Relaxed surfaces of O2LiNaAc2Te2 (Pccm)

Miller indices refer to the conventional cell with roughly a = 6.2 Å, b = 10.1 Å, c = 6.2 Å. A slab's termination, or an adsorbate's site, needn't be the most stable one. Unless it was free, the lattice is the bulk crystal's, which may come from another functional.

A (010) slab (16 Ac, 8 Li, 8 Na, 16 O and 16 Te atoms), relaxed in r2SCAN+rVV10:
64
Lattice="8.758 0 0 0.0244 8.7579 0 0 0 35.9803" pbc="T T F"
Na 5.434 0.154 8.112
Na 7.805 4.742 8.198
Li 1.15 0.064 8.511
Li 3.319 4.517 8.623
Te 1.227 2.882 9.043
Te 5.518 3.067 9.058
Te 3.274 7.327 9.645
Te 7.732 7.502 9.692
Ac 5.473 0.885 11.721
Ac 1.106 5.288 11.677
Ac 5.49 5.302 11.672
Ac 1.089 0.876 11.767
O 3.29 0.91 12.907
O 7.649 0.92 12.901
O 1.094 3.093 12.918
O 5.477 3.093 12.889
O 3.295 5.245 12.86
O 7.672 5.251 12.873
O 1.112 7.435 12.95
O 5.491 7.457 12.948
Ac 3.294 3.097 14.115
Ac 7.658 3.098 14.121
Ac 3.303 7.443 14.106
Ac 7.676 7.447 14.108
Te 1.004 0.809 16.047
Te 5.55 0.978 16.055
Te 5.397 5.192 16.06
Te 1.184 5.35 16.062
Na 3.274 0.898 17.946
Li 7.652 0.893 17.95
Li 1.1 7.465 17.944
Na 1.086 3.074 17.959
Li 5.469 3.08 17.962
Li 3.285 5.268 17.96
Na 7.668 5.266 17.96
Na 5.482 7.466 17.951
Te 3.207 7.385 19.848
Te 7.753 7.544 19.846
Te 7.572 2.996 19.861
Te 3.361 3.165 19.853
Ac 1.081 0.877 21.802
Ac 5.454 0.877 21.803
Ac 1.098 5.29 21.787
Ac 5.462 5.286 21.793
O 3.268 0.889 22.961
O 7.646 0.867 22.959
O 1.095 3.108 22.991
O 5.454 3.103 23.018
O 3.28 5.283 23.019
O 7.661 5.284 22.99
O 5.474 7.437 23.035
O 1.099 7.439 23.051
Ac 7.656 3.067 24.141
Ac 3.27 3.074 24.187
Ac 3.284 7.492 24.237
Ac 7.666 7.478 24.232
Te 1.038 0.935 26.214
Te 5.496 0.76 26.264
Te 7.586 5.075 26.868
Te 3.295 5.255 26.851
Li 5.491 6.706 27.288
Li 7.606 2.256 27.396
Na 1.009 6.935 27.704
Na 3.317 2.339 27.796

A (121) slab (16 Ac, 8 Li, 8 Na, 16 O and 16 Te atoms), relaxed in r2SCAN+rVV10:
64
Lattice="8.758 0 0 0.0244 13.3609 0 0 0 27.3745" pbc="T T F"
Na 5.432 8.793 7.414
Li 1.18 8.865 7.982
O 5.471 2.044 8.15
Te 1.222 6.029 8.078
O 1.092 2.074 8.176
Te 5.4 5.825 8.335
Ac 3.288 3.017 8.787
Ac 7.651 3.01 8.782
Te 7.716 10.398 8.846
Te 3.293 10.321 8.975
Ac 1.118 13.178 8.974
Ac 5.495 13.168 8.973
Li 3.344 7.325 9.333
Na 7.645 7.41 9.312
O 3.285 0.711 9.7
O 7.656 0.704 9.687
Na 1.1 5.984 11.008
Li 5.492 5.971 11.063
O 1.112 12.666 11.333
O 5.494 12.674 11.336
Te 5.559 3.144 11.605
Te 1.011 3.057 11.716
Ac 1.113 10.296 12.058
Ac 5.486 10.293 12.057
Ac 3.279 0.21 12.159
Ac 7.658 0.21 12.157
Te 3.36 7.486 12.287
Te 7.607 7.373 12.387
Na 3.284 4.585 12.821
Li 7.67 4.572 12.839
O 3.297 11.204 12.879
O 7.68 11.199 12.883
Li 1.088 3.048 14.535
O 1.102 9.782 14.492
O 5.485 9.777 14.495
Na 5.474 3.035 14.554
Te 1.151 0.248 14.988
Te 5.398 0.134 15.088
Ac 1.1 7.41 15.218
Ac 5.479 7.41 15.216
Ac 3.296 10.688 15.317
Ac 7.669 10.685 15.317
Te 7.747 4.563 15.658
Te 3.199 4.476 15.769
O 3.288 8.307 16.038
O 7.67 8.315 16.042
Li 3.266 1.649 16.311
Na 7.658 1.636 16.366
O 1.102 6.916 17.688
O 5.472 6.909 17.674
Li 5.414 0.296 18.041
Na 1.113 0.21 18.063
Ac 3.287 7.813 18.401
Ac 7.665 7.803 18.401
Te 5.489 10.66 18.4
Te 1.067 10.583 18.528
Ac 1.107 4.61 18.593
Ac 5.47 4.603 18.587
Te 3.358 1.796 19.04
O 7.666 5.546 19.199
O 3.287 5.576 19.225
Te 7.536 1.591 19.297
Li 7.602 12.116 19.392
Na 3.35 12.188 19.961

A (021) slab (12 Ac, 6 Li, 6 Na, 12 O and 12 Te atoms), relaxed in r2SCAN+rVV10:
48
Lattice="6.2014 0 0 0 15.9621 0 0 0 26.5596" pbc="T T F"
Te 1.177 1.855 7.748
Na 3.214 15.525 7.728
O 0.129 7.595 8.616
O 2.947 7.581 8.645
Ac 1.548 9.525 8.638
Ac 1.528 5.758 8.693
Te 1.572 13.011 8.717
Li 0.329 15.443 8.678
Te 4.72 4.45 9.87
Na 3.047 1.946 10
Li 6.136 2 10.17
Ac 4.648 7.955 10.342
O 3.112 9.989 10.41
O 6.192 9.995 10.4
Ac 4.655 11.965 10.5
Te 4.687 15.487 10.705
Te 1.428 6.786 11.897
Na 3.068 4.33 12.277
Li 6.175 4.363 12.25
Ac 1.551 14.319 12.273
Ac 1.553 10.42 12.369
O 0.008 12.362 12.358
O 3.109 12.357 12.365
Te 1.43 1.946 12.684
Te 4.771 9.224 13.875
Ac 4.648 0.75 14.191
O 3.092 14.776 14.195
O 6.193 14.77 14.202
Li 0.026 6.807 14.309
Na 3.134 6.84 14.283
Ac 4.65 12.813 14.287
Te 4.774 4.385 14.662
Te 1.515 11.645 15.855
Ac 1.546 15.168 16.06
O 0.009 1.175 16.16
O 3.089 1.181 16.15
Ac 1.554 3.215 16.217
Li 0.066 9.171 16.39
Na 3.155 9.224 16.56
Te 1.482 6.72 16.689
Te 4.63 14.121 17.843
Ac 4.653 1.645 17.922
O 3.254 3.589 17.915
O 6.073 3.575 17.944
Ac 4.674 5.412 17.866
Li 5.873 11.689 17.881
Te 5.024 9.315 18.811
Na 2.987 11.607 18.832

A (111) slab (12 Ac, 6 Li, 6 Na, 12 O and 12 Te atoms), relaxed in r2SCAN+rVV10:
48
Lattice="8.758 0 0 -4.3668 10.9994 0 0 0 26.8004" pbc="T T F"
Na 5.416 7.471 7.918
Ac 1.109 1.097 8.234
Ac 5.476 1.073 8.24
Li 1.177 7.697 8.409
O 3.294 1.898 8.629
O 7.67 1.899 8.611
Te -1.043 9.377 8.634
Te 3.285 9.35 8.974
Te 1.198 5.041 9.377
Te 5.409 4.958 9.673
Li 3.334 6.67 10.211
Na -1.114 6.774 10.161
O 1.1 1.323 10.519
O 5.479 1.301 10.527
Ac 3.29 2.514 10.971
Ac 7.666 2.515 10.959
Ac -3.28 10.293 11.949
Ac 1.119 10.295 11.959
Na 1.104 5.87 12.233
Li 5.483 5.876 12.3
O 3.285 0.416 12.413
O 7.666 0.428 12.419
Te 3.362 7.668 12.994
Te -1.152 7.629 13.086
Te 5.543 3.371 13.714
Te 1.03 3.331 13.807
O -3.275 10.572 14.381
O 1.106 10.583 14.387
Li -1.092 5.123 14.5
Na 3.287 5.129 14.567
Ac 3.273 0.705 14.842
Ac 7.671 0.706 14.852
Ac -3.275 8.485 15.841
Ac 1.101 8.485 15.829
O -1.088 9.698 16.273
O 3.291 9.676 16.282
Na 5.505 4.225 16.64
Li 1.057 4.33 16.589
Te -1.017 6.042 17.128
Te 3.193 5.958 17.424
Te 1.106 1.65 17.826
Te 5.434 1.622 18.166
O -3.279 9.1 18.19
O 1.097 9.101 18.171
Li 3.214 3.303 18.391
Ac -1.085 9.926 18.56
Ac 3.282 9.902 18.566
Na -1.024 3.528 18.882

A (010) slab (24 Ac, 12 Li, 12 Na, 24 O and 24 Te atoms), relaxed in r2SCAN+rVV10 with the first 40 atoms held:
96
Lattice="8.758 0 0 0.0244 8.7579 0 0 0 46.0705" pbc="T T F"
Na 3.287 1.095 17.99
Li 7.666 1.095 17.99
Na 1.104 3.284 17.99
Li 5.483 3.284 17.99
Li 3.299 5.474 17.99
Na 7.678 5.474 17.99
Li 1.116 7.663 17.99
Na 5.495 7.663 17.99
Te 7.589 3.201 19.888
Te 3.377 3.367 19.888
Te 3.222 7.58 19.888
Te 7.768 7.746 19.888
Ac 1.097 1.094 21.835
Ac 5.478 1.096 21.835
Ac 1.111 5.475 21.835
Ac 5.488 5.473 21.835
O 3.287 1.095 23.035
O 7.666 1.095 23.035
O 1.104 3.284 23.035
O 5.483 3.284 23.035
O 3.299 5.474 23.035
O 7.678 5.474 23.035
O 1.116 7.663 23.035
O 5.495 7.663 23.035
Ac 3.295 3.285 24.236
Ac 7.671 3.283 24.236
Ac 3.304 7.662 24.236
Ac 7.686 7.664 24.236
Te 1.015 1.012 26.182
Te 5.56 1.178 26.182
Te 5.406 5.391 26.182
Te 1.193 5.557 26.182
Na 3.287 1.095 28.08
Li 7.666 1.095 28.08
Na 1.104 3.284 28.08
Li 5.483 3.284 28.08
Li 3.299 5.474 28.08
Na 7.678 5.474 28.08
Li 1.116 7.663 28.08
Na 5.495 7.663 28.08
Na 5.427 0.353 8.152
Na 7.787 4.941 8.237
Li 1.143 0.261 8.548
Li 3.302 4.715 8.659
Te 1.208 3.084 9.077
Te 5.5 3.268 9.096
Te 3.271 7.53 9.683
Te 7.729 7.704 9.728
Ac 1.111 5.491 11.714
Ac 5.494 5.505 11.711
Ac 1.096 1.08 11.803
Ac 5.48 1.088 11.759
O 3.297 1.113 12.943
O 7.656 1.123 12.938
O 5.484 3.296 12.927
O 3.301 5.447 12.899
O 7.679 5.453 12.912
O 1.101 3.297 12.955
O 1.118 7.639 12.987
O 5.497 7.66 12.986
Ac 3.309 7.647 14.143
Ac 7.683 7.651 14.145
Ac 3.301 3.301 14.153
Ac 7.666 3.301 14.159
Te 1.016 1.011 16.087
Te 5.56 1.178 16.093
Te 5.407 5.395 16.093
Te 1.195 5.555 16.096
Te 7.589 3.2 29.984
Te 3.378 3.367 29.978
Te 3.225 7.584 29.977
Te 7.769 7.745 29.975
Ac 1.099 1.08 31.926
Ac 5.473 1.081 31.926
Ac 1.117 5.492 31.912
Ac 5.481 5.487 31.917
O 3.286 1.092 33.084
O 7.664 1.07 33.083
O 1.114 3.31 33.116
O 5.473 3.304 33.144
O 3.299 5.485 33.143
O 7.68 5.486 33.115
O 1.116 7.641 33.173
O 5.494 7.638 33.158
Ac 3.289 3.277 34.311
Ac 7.675 3.269 34.267
Ac 3.302 7.694 34.36
Ac 7.684 7.681 34.356
Te 1.055 1.136 36.341
Te 5.51 0.959 36.389
Te 7.588 5.274 36.994
Te 3.298 5.458 36.976
Li 5.496 6.906 37.413
Li 7.618 2.45 37.522
Na 1.01 7.13 37.833
Na 3.33 2.542 37.919
